Relaxed structures: BaLuO6Br

Hydrostatic pressure was applied to BaLuO6Br. The atoms and the lattice relaxed at each pressure.

BaLuO6Br (P312), relaxed in LDA (VASP):
{"group": "P312", "cell": {"a": 5.38, "c": 5.388}, "sites": [["Ba", "1c", "1/3", "2/3", 0], ["Br", "1b", 0, 0, 0.5], ["Lu", "1f", "2/3", "1/3", 0.5], ["O", "6l", 0.2811, 0.0182, 0.6932]]}

BaLuO6Br (P312), relaxed in vdW-DF2 (VASP):
{"group": "P312", "cell": {"a": 5.592, "c": 5.652}, "sites": [["Ba", "1c", "1/3", "2/3", 0], ["Br", "1b", 0, 0, 0.5], ["Lu", "1f", "2/3", "1/3", 0.5], ["O", "6l", 0.2873, 0.0225, 0.6945]]}

BaLuO6Br (P312), relaxed in r2SCAN+D3(BJ)-ATM (our DFT code):
{"group": "P312", "cell": {"a": 5.414, "c": 5.512}, "sites": [["Ba", "1c", "1/3", "2/3", 0], ["Br", "1b", 0, 0, 0.5], ["Lu", "1f", "2/3", "1/3", 0.5], ["O", "6l", 0.2787, 0.0179, 0.6889]]}

BaLuO6Br (P312), relaxed in PBEsol+D3 (SIESTA):
{"group": "P312", "cell": {"a": 5.428, "c": 5.481}, "sites": [["Ba", "1c", "1/3", "2/3", 0], ["Br", "1b", 0, 0, 0.5], ["Lu", "1f", "2/3", "1/3", 0.5], ["O", "6l", 0.2855, 0.0212, 0.695]]}

BaLuO6Br (P312), at 3 GPa, relaxed in r2SCAN (our DFT code):
{"group": "P312", "cell": {"a": 5.391, "c": 5.409}, "sites": [["Ba", "1c", "1/3", "2/3", 0], ["Br", "1b", 0, 0, 0.5], ["Lu", "1f", "2/3", "1/3", 0.5], ["O", "6l", 0.2787, 0.0181, 0.6921]]}

BaLuO6Br (P312), at 3 GPa, relaxed in PBEsol (our DFT code):
{"group": "P312", "cell": {"a": 5.381, "c": 5.348}, "sites": [["Ba", "1c", "1/3", "2/3", 0], ["Br", "1b", 0, 0, 0.5], ["Lu", "1f", "2/3", "1/3", 0.5], ["O", "6l", 0.2806, 0.0187, 0.6952]]}

BaLuO6Br (P312), at 3 GPa, relaxed in LDA (VASP):
{"group": "P312", "cell": {"a": 5.354, "c": 5.258}, "sites": [["Ba", "1c", "1/3", "2/3", 0], ["Br", "1b", 0, 0, 0.5], ["Lu", "1f", "2/3", "1/3", 0.5], ["O", "6l", 0.2812, 0.0189, 0.6976]]}

BaLuO6Br (P312), at 3 GPa, relaxed in vdW-DF2 (VASP):
{"group": "P312", "cell": {"a": 5.552, "c": 5.493}, "sites": [["Ba", "1c", "1/3", "2/3", 0], ["Br", "1b", 0, 0, 0.5], ["Lu", "1f", "2/3", "1/3", 0.5], ["O", "6l", 0.2868, 0.0227, 0.6991]]}

BaLuO6Br (P312), at 3 GPa, relaxed in r2SCAN+D3(BJ)-ATM (our DFT code):
{"group": "P312", "cell": {"a": 5.384, "c": 5.38}, "sites": [["Ba", "1c", "1/3", "2/3", 0], ["Br", "1b", 0, 0, 0.5], ["Lu", "1f", "2/3", "1/3", 0.5], ["O", "6l", 0.2788, 0.0182, 0.693]]}

BaLuO6Br (P312), at 3 GPa, relaxed in PBEsol+D3 (SIESTA):
{"group": "P312", "cell": {"a": 5.396, "c": 5.345}, "sites": [["Ba", "1c", "1/3", "2/3", 0], ["Br", "1b", 0, 0, 0.5], ["Lu", "1f", "2/3", "1/3", 0.5], ["O", "6l", 0.2854, 0.0217, 0.6994]]}

BaLuO6Br (P312), at 6 GPa, relaxed in r2SCAN (our DFT code):
{"group": "P312", "cell": {"a": 5.366, "c": 5.288}, "sites": [["Ba", "1c", "1/3", "2/3", 0], ["Br", "1b", 0, 0, 0.5], ["Lu", "1f", "2/3", "1/3", 0.5], ["O", "6l", 0.2788, 0.0188, 0.696]]}

BaLuO6Br (P312), at 6 GPa, relaxed in PBEsol (our DFT code):
{"group": "P312", "cell": {"a": 5.357, "c": 5.226}, "sites": [["Ba", "1c", "1/3", "2/3", 0], ["Br", "1b", 0, 0, 0.5], ["Lu", "1f", "2/3", "1/3", 0.5], ["O", "6l", 0.2807, 0.0195, 0.6992]]}

BaLuO6Br (P312), at 6 GPa, relaxed in LDA (VASP):
{"group": "P312", "cell": {"a": 5.335, "c": 5.14}, "sites": [["Ba", "1c", "1/3", "2/3", 0], ["Br", "1b", 0, 0, 0.5], ["Lu", "1f", "2/3", "1/3", 0.5], ["O", "6l", 0.2813, 0.0199, 0.7017]]}

BaLuO6Br (P312), at 6 GPa, relaxed in vdW-DF2 (VASP):
{"group": "P312", "cell": {"a": 5.523, "c": 5.353}, "sites": [["Ba", "1c", "1/3", "2/3", 0], ["Br", "1b", 0, 0, 0.5], ["Lu", "1f", "2/3", "1/3", 0.5], ["O", "6l", 0.2865, 0.0233, 0.7034]]}

BaLuO6Br (P312), at 6 GPa, relaxed in r2SCAN+D3(BJ)-ATM (our DFT code):
{"group": "P312", "cell": {"a": 5.361, "c": 5.26}, "sites": [["Ba", "1c", "1/3", "2/3", 0], ["Br", "1b", 0, 0, 0.5], ["Lu", "1f", "2/3", "1/3", 0.5], ["O", "6l", 0.2789, 0.019, 0.6969]]}

BaLuO6Br (P312), at 6 GPa, relaxed in PBEsol+D3 (SIESTA):
{"group": "P312", "cell": {"a": 5.373, "c": 5.218}, "sites": [["Ba", "1c", "1/3", "2/3", 0], ["Br", "1b", 0, 0, 0.5], ["Lu", "1f", "2/3", "1/3", 0.5], ["O", "6l", 0.2854, 0.0226, 0.7037]]}

BaLuO6Br (P312), at 9 GPa, relaxed in r2SCAN (our DFT code):
{"group": "P312", "cell": {"a": 5.347, "c": 5.176}, "sites": [["Ba", "1c", "1/3", "2/3", 0], ["Br", "1b", 0, 0, 0.5], ["Lu", "1f", "2/3", "1/3", 0.5], ["O", "6l", 0.279, 0.0197, 0.6997]]}

BaLuO6Br (P312), at 9 GPa, relaxed in PBEsol (our DFT code):
{"group": "P312", "cell": {"a": 5.337, "c": 5.113}, "sites": [["Ba", "1c", "1/3", "2/3", 0], ["Br", "1b", 0, 0, 0.5], ["Lu", "1f", "2/3", "1/3", 0.5], ["O", "6l", 0.2808, 0.0205, 0.7031]]}

BaLuO6Br (P312), at 9 GPa, relaxed in LDA (VASP):
{"group": "P312", "cell": {"a": 5.321, "c": 5.026}, "sites": [["Ba", "1c", "1/3", "2/3", 0], ["Br", "1b", 0, 0, 0.5], ["Lu", "1f", "2/3", "1/3", 0.5], ["O", "6l", 0.2814, 0.0213, 0.7058]]}

BaLuO6Br (P312), at 9 GPa, relaxed in vdW-DF2 (VASP):
{"group": "P312", "cell": {"a": 5.5, "c": 5.224}, "sites": [["Ba", "1c", "1/3", "2/3", 0], ["Br", "1b", 0, 0, 0.5], ["Lu", "1f", "2/3", "1/3", 0.5], ["O", "6l", 0.2863, 0.0244, 0.7076]]}

BaLuO6Br (P312), at 9 GPa, relaxed in r2SCAN+D3(BJ)-ATM (our DFT code):
{"group": "P312", "cell": {"a": 5.344, "c": 5.147}, "sites": [["Ba", "1c", "1/3", "2/3", 0], ["Br", "1b", 0, 0, 0.5], ["Lu", "1f", "2/3", "1/3", 0.5], ["O", "6l", 0.279, 0.0201, 0.7007]]}

BaLuO6Br (P312), at 9 GPa, relaxed in PBEsol+D3 (SIESTA):
{"group": "P312", "cell": {"a": 5.356, "c": 5.092}, "sites": [["Ba", "1c", "1/3", "2/3", 0], ["Br", "1b", 0, 0, 0.5], ["Lu", "1f", "2/3", "1/3", 0.5], ["O", "6l", 0.2855, 0.0242, 0.7082]]}
